Relaxed structures: Pnma SrCO3(100) on R-3m Ba3V2O8(0001)

2 cells of SrCO3(100) on 3 of Ba3V2O8(0001), with [01-1] along [10-10]; the film is strained by +2.6% and −2.5% in the plane and +0.0% along its normal. The learned potential PET-MAD placed the film on the substrate, for up to three pairs of terminations. DFT then relaxed up to 6 Å on each side of the interface, with the rest of the substrate held and the rest of the film rigid, and the same atoms of each slab alone.

The interface (27 Ba, 28 C, 156 O, 28 Sr and 18 V atoms), relaxed in r2SCAN+rVV10:
257
Lattice="0 9.9606 0 -8.6261 -4.9803 0 0 0 56" pbc="T T F"
Ba -5.745 -0.002 7.606
Ba -8.62 4.979 7.606
Ba -2.87 4.979 7.606
O -7.123 -2.504 8.069
O -2.897 0.064 8.055
O -7.234 2.442 8.065
O -1.483 2.442 8.065
O -4.248 2.477 8.069
O -5.773 5.044 8.055
O -0.022 5.044 8.055
O -4.359 7.423 8.065
O -1.373 7.457 8.069
V -2.875 1.658 8.656
V -5.75 6.638 8.656
V 0.001 6.638 8.656
Ba -8.625 -1.654 10.146
Ba -2.874 -1.654 10.146
O -5.752 -0.006 10.073
Ba -5.75 3.327 10.146
O -2.876 4.974 10.073
O -0.001 9.954 10.073
O -8.625 1.642 10.368
O -2.874 1.642 10.368
O -5.749 6.622 10.368
V -5.751 0 11.783
V 0 0 11.783
V -2.876 4.98 11.783
O -7.15 -0.808 12.35
O -4.352 -0.808 12.35
O -1.399 -0.808 12.35
O -5.751 1.616 12.35
O 0 1.615 12.35
O -7.227 4.173 12.35
O -4.274 4.173 12.35
O -1.476 4.173 12.35
O -2.875 6.596 12.35
Ba -5.751 -3.32 12.924
Ba -2.875 1.66 12.924
Ba 0 6.64 12.924
Ba -2.875 -1.66 14.556
Ba -5.751 3.32 14.556
Ba 0 3.32 14.556
O -7.227 -4.173 15.13
O -5.751 -1.615 15.13
O -7.15 0.808 15.13
O -4.352 0.808 15.13
O -1.399 0.808 15.13
O -2.875 3.365 15.13
O -4.274 5.788 15.13
O -1.476 5.788 15.13
O 0 8.345 15.13
V -5.751 0 15.713
V 0 0 15.713
V -2.875 4.98 15.713
O -2.875 -1.66 17.158
O -5.751 3.32 17.158
O 0 3.32 17.158
Ba -5.751 -3.32 17.288
Ba -2.875 1.66 17.288
Ba 0 6.64 17.288
O -5.751 0 17.417
O 0 0 17.417
O -2.875 4.98 17.417
V -2.875 -1.66 18.862
V -5.751 3.32 18.862
V 0 3.32 18.862
O -7.227 -2.468 19.445
O -4.274 -2.468 19.445
O -2.875 -0.045 19.445
O -7.15 2.512 19.445
O -4.352 2.512 19.445
O -1.399 2.512 19.445
O -5.751 4.936 19.445
O 0 4.936 19.445
O -1.476 7.493 19.445
Ba -5.751 0 20.02
Ba 0 0 20.02
Ba -2.875 4.98 20.02
Ba -5.751 -3.32 21.651
Ba -2.875 1.66 21.651
Ba 0 6.64 21.651
O -7.227 -0.852 22.225
O -4.274 -0.852 22.225
O -1.476 -0.852 22.225
O -5.751 1.705 22.225
O 0 1.705 22.225
O -7.15 4.128 22.225
O -4.352 4.128 22.225
O -1.399 4.128 22.225
O -2.875 6.685 22.225
V -8.624 -1.661 22.782
V -5.753 3.323 22.8
V -2.875 8.293 22.797
O -5.379 6.407 24.175
O -8.596 2.255 24.301
Ba -5.521 0.103 24.425
Ba -2.977 4.961 24.394
O -2.88 -1.656 24.498
Ba -0.242 0.041 24.451
O -2.948 1.324 24.502
O -5.619 3.246 24.501
O -0.04 3.278 24.469
V -5.716 6.549 25.838
V -8.602 1.806 25.944
V -2.865 1.649 26.202
O -7.112 5.696 26.246
O -5.819 -1.765 26.273
O -7.16 0.989 26.327
O -1.29 5.768 26.254
O -3.074 3.297 26.454
O -4.436 5.816 26.736
O -1.359 1.151 26.791
Ba -8.443 -1.45 26.916
Ba -5.757 3.38 26.965
O -0.084 8.156 27.018
O -4.14 0.84 27.096
Ba -2.977 8.128 27.052
O -6.643 -3.126 29.092
C -6.013 -2.011 29.069
O -4.715 -1.984 29.086
O -6.662 -0.907 29.113
O -2.244 4.282 29.147
C -1.597 5.381 29.063
O -0.314 5.378 29.085
O -2.222 6.521 29.054
Sr -4.569 0.478 29.638
Sr -0.179 7.889 29.643
Sr -4.419 5.593 29.777
Sr -0.188 2.977 30.149
O -2.305 -0.688 30.391
O -4.642 2.999 30.547
O -6.568 4.117 30.481
C -1.665 0.415 30.617
O -6.577 1.887 30.561
C -5.926 3.005 30.561
O -0.384 0.403 30.706
O -2.312 1.521 30.704
O -5.245 -0.801 31.85
O -0.936 6.677 31.837
C -5.873 -1.925 31.865
O -2.869 5.557 31.858
C -1.588 5.565 31.863
O -5.231 6.924 31.857
O -7.159 -1.94 31.959
O -0.947 4.45 31.966
Sr -7.337 0.56 32.731
Sr -3.051 3.023 32.672
Sr -7.324 5.488 32.667
Sr -3.027 8.03 32.71
O -2.848 0.57 33.638
C -1.563 0.568 33.641
O -0.914 1.682 33.586
O -5.244 1.934 33.634
C -5.884 3.047 33.638
O -7.169 3.051 33.621
O -5.238 4.163 33.592
O -0.926 9.411 33.638
C -5.94 -1.988 34.704
O -4.654 -1.909 34.715
O -6.652 -0.912 34.707
C -1.627 5.483 34.704
O -0.341 5.561 34.715
O -2.339 6.558 34.707
O -6.52 -3.145 34.754
O -2.207 4.325 34.754
Sr -4.478 0.525 35.64
Sr -0.165 7.995 35.64
Sr -0.165 3.013 35.692
Sr -4.478 5.503 35.692
O -2.209 -0.654 36.577
C -1.629 0.502 36.626
O -0.345 0.58 36.616
O -2.336 1.578 36.622
O -6.523 1.837 36.577
C -5.942 2.992 36.626
O -4.659 3.071 36.616
O -6.649 4.068 36.622
O -7.159 -2.004 37.676
C -5.873 -1.92 37.661
O -5.295 -0.763 37.709
O -0.85 4.475 37.663
O -2.846 5.466 37.676
C -1.56 5.55 37.661
O -0.982 6.708 37.709
O -5.163 6.965 37.663
Sr -7.336 0.546 38.646
Sr -3.022 3.035 38.596
Sr -7.335 5.526 38.596
Sr -3.023 8.016 38.646
O -0.978 1.725 39.533
O -5.291 4.215 39.533
O -2.847 0.487 39.567
C -1.56 0.568 39.581
O -5.161 1.982 39.578
O -7.16 2.977 39.567
C -5.873 3.058 39.581
O -0.848 9.452 39.578
C -5.94 -1.988 40.616
O -4.654 -1.909 40.627
O -6.652 -0.912 40.619
C -1.627 5.483 40.616
O -0.341 5.561 40.627
O -2.339 6.558 40.619
O -6.52 -3.145 40.666
O -2.207 4.325 40.666
Sr -4.478 0.525 41.552
Sr -0.165 3.013 41.604
Sr -4.478 5.503 41.604
Sr -0.165 7.995 41.552
O -2.209 -0.654 42.489
C -1.629 0.502 42.538
O -0.345 0.58 42.528
O -2.336 1.578 42.534
O -6.523 1.837 42.489
C -5.942 2.992 42.538
O -4.659 3.071 42.528
O -6.649 4.068 42.534
O -7.163 -1.921 43.623
C -5.878 -1.922 43.61
O -0.925 4.435 43.615
O -2.85 5.55 43.623
C -1.565 5.549 43.61
O -5.238 6.925 43.615
O -5.233 -0.808 43.654
O -0.92 6.663 43.654
Sr -3.033 3.041 44.492
Sr -7.346 5.531 44.492
Sr -7.324 0.556 44.602
Sr -3.011 8.027 44.602
O -2.86 0.565 45.44
C -1.58 0.564 45.435
O -0.938 1.687 45.356
O -5.243 1.951 45.43
O -7.173 3.055 45.44
C -5.893 3.054 45.435
O -5.251 4.177 45.356
O -0.93 9.421 45.43
O -6.552 -3.061 46.557
C -5.903 -1.942 46.607
O -2.239 4.409 46.557
C -1.589 5.528 46.607
O -4.623 -1.954 46.658
O -6.549 -0.838 46.674
O -0.31 5.517 46.658
O -2.236 6.633 46.674
Sr -0.207 2.947 47.33
Sr -4.52 5.438 47.33
Sr -4.382 0.692 47.54
Sr -0.069 8.162 47.54
C -1.557 0.603 48.346
O -0.272 0.613 48.272
O -2.194 1.72 48.29
C -5.87 3.094 48.346
O -4.585 3.103 48.272
O -6.507 4.21 48.29
O -2.2 -0.514 48.376
O -6.513 1.976 48.376

The strained slab of Pnma SrCO3(100) alone (28 C, 84 O and 28 Sr atoms), relaxed in r2SCAN+rVV10:
140
Lattice="0 9.9606 0 -8.6261 -4.9803 0 0 0 33.6" pbc="T T F"
O -6.521 -3.024 7.057
C -5.877 -1.908 7.087
O -6.514 -0.788 7.144
O -2.208 4.446 7.057
C -1.564 5.562 7.087
O -2.201 6.683 7.144
O -4.589 -1.898 7.153
O -0.276 5.572 7.153
Sr -0.069 3.172 7.897
Sr -4.382 5.662 7.897
Sr -4.527 0.436 8.08
Sr -0.214 7.907 8.08
C -1.592 0.534 8.815
O -0.311 0.521 8.765
O -2.24 1.639 8.757
C -5.906 3.024 8.815
O -4.624 3.011 8.765
O -6.553 4.13 8.757
O -2.243 -0.588 8.866
O -6.556 1.902 8.866
O -7.177 -1.933 9.989
C -5.896 -1.934 9.992
O -0.931 4.431 9.995
O -2.864 5.537 9.989
C -1.583 5.536 9.992
O -5.245 6.921 9.995
O -5.253 -0.811 10.068
O -0.94 6.66 10.068
Sr -3.016 3.031 10.815
Sr -7.329 5.521 10.815
Sr -7.349 0.538 10.93
Sr -3.036 8.008 10.93
O -2.853 0.561 11.809
C -1.567 0.557 11.819
O -0.919 1.671 11.772
O -5.24 1.931 11.811
C -5.88 3.047 11.819
O -7.166 3.051 11.809
O -5.232 4.162 11.772
O -0.927 9.402 11.811
O -6.525 -3.161 12.933
C -5.945 -2.003 12.883
O -4.659 -1.925 12.894
O -6.657 -0.927 12.886
O -2.212 4.31 12.933
C -1.632 5.468 12.883
O -0.345 5.546 12.894
O -2.344 6.543 12.886
Sr -4.483 0.51 13.819
Sr -0.17 7.98 13.819
Sr -0.17 2.998 13.871
Sr -4.483 5.488 13.871
O -2.214 -0.669 14.756
C -1.634 0.487 14.805
O -0.35 0.565 14.795
O -2.341 1.563 14.801
O -6.527 1.822 14.756
C -5.947 2.977 14.805
O -4.663 3.055 14.795
O -6.654 4.053 14.801
C -5.878 -1.935 15.84
O -0.855 4.46 15.842
C -1.565 5.535 15.84
O -5.168 6.95 15.842
O -7.163 -2.019 15.855
O -5.3 -0.778 15.888
O -2.85 5.451 15.855
O -0.987 6.693 15.888
Sr -7.341 0.531 16.825
Sr -3.026 3.02 16.775
Sr -7.34 5.511 16.775
Sr -3.028 8.001 16.825
O -2.852 0.472 17.746
O -0.983 1.71 17.712
O -7.165 2.962 17.746
O -5.296 4.2 17.712
C -1.565 0.553 17.76
O -5.166 1.967 17.757
C -5.878 3.043 17.76
O -0.853 9.437 17.757
O -6.525 -3.161 18.845
C -5.945 -2.003 18.795
O -4.659 -1.925 18.806
O -6.657 -0.927 18.798
O -2.212 4.31 18.845
C -1.632 5.468 18.795
O -0.345 5.546 18.806
O -2.344 6.543 18.798
Sr -4.483 0.51 19.731
Sr -0.17 7.98 19.731
Sr -0.17 2.998 19.783
Sr -4.483 5.488 19.783
O -2.214 -0.669 20.668
C -1.634 0.487 20.717
O -0.35 0.565 20.707
O -2.341 1.563 20.713
O -6.527 1.822 20.668
C -5.947 2.977 20.717
O -4.663 3.055 20.707
O -6.654 4.053 20.713
O -7.168 -1.936 21.802
C -5.883 -1.937 21.789
O -5.238 -0.823 21.833
O -0.93 4.42 21.794
O -2.855 5.535 21.802
C -1.57 5.534 21.789
O -0.925 6.648 21.833
O -5.243 6.91 21.794
Sr -3.038 3.026 22.671
Sr -7.351 5.516 22.671
Sr -7.329 0.541 22.781
Sr -3.016 8.011 22.781
O -0.943 1.671 23.535
O -5.256 4.162 23.535
C -1.585 0.549 23.614
O -2.865 0.55 23.619
O -5.248 1.935 23.609
O -7.178 3.04 23.619
C -5.898 3.039 23.614
O -0.935 9.406 23.609
O -6.557 -3.076 24.736
O -2.244 4.394 24.736
C -5.908 -1.957 24.786
O -4.628 -1.969 24.837
C -1.594 5.513 24.786
O -0.315 5.502 24.837
O -6.554 -0.853 24.853
O -2.241 6.618 24.853
Sr -0.212 2.932 25.509
Sr -4.525 5.422 25.509
Sr -4.387 0.677 25.719
Sr -0.074 8.147 25.719
C -1.562 0.588 26.525
O -0.277 0.598 26.451
O -2.199 1.705 26.47
C -5.875 3.079 26.525
O -4.59 3.088 26.451
O -6.512 4.195 26.47
O -2.204 -0.529 26.555
O -6.518 1.961 26.555
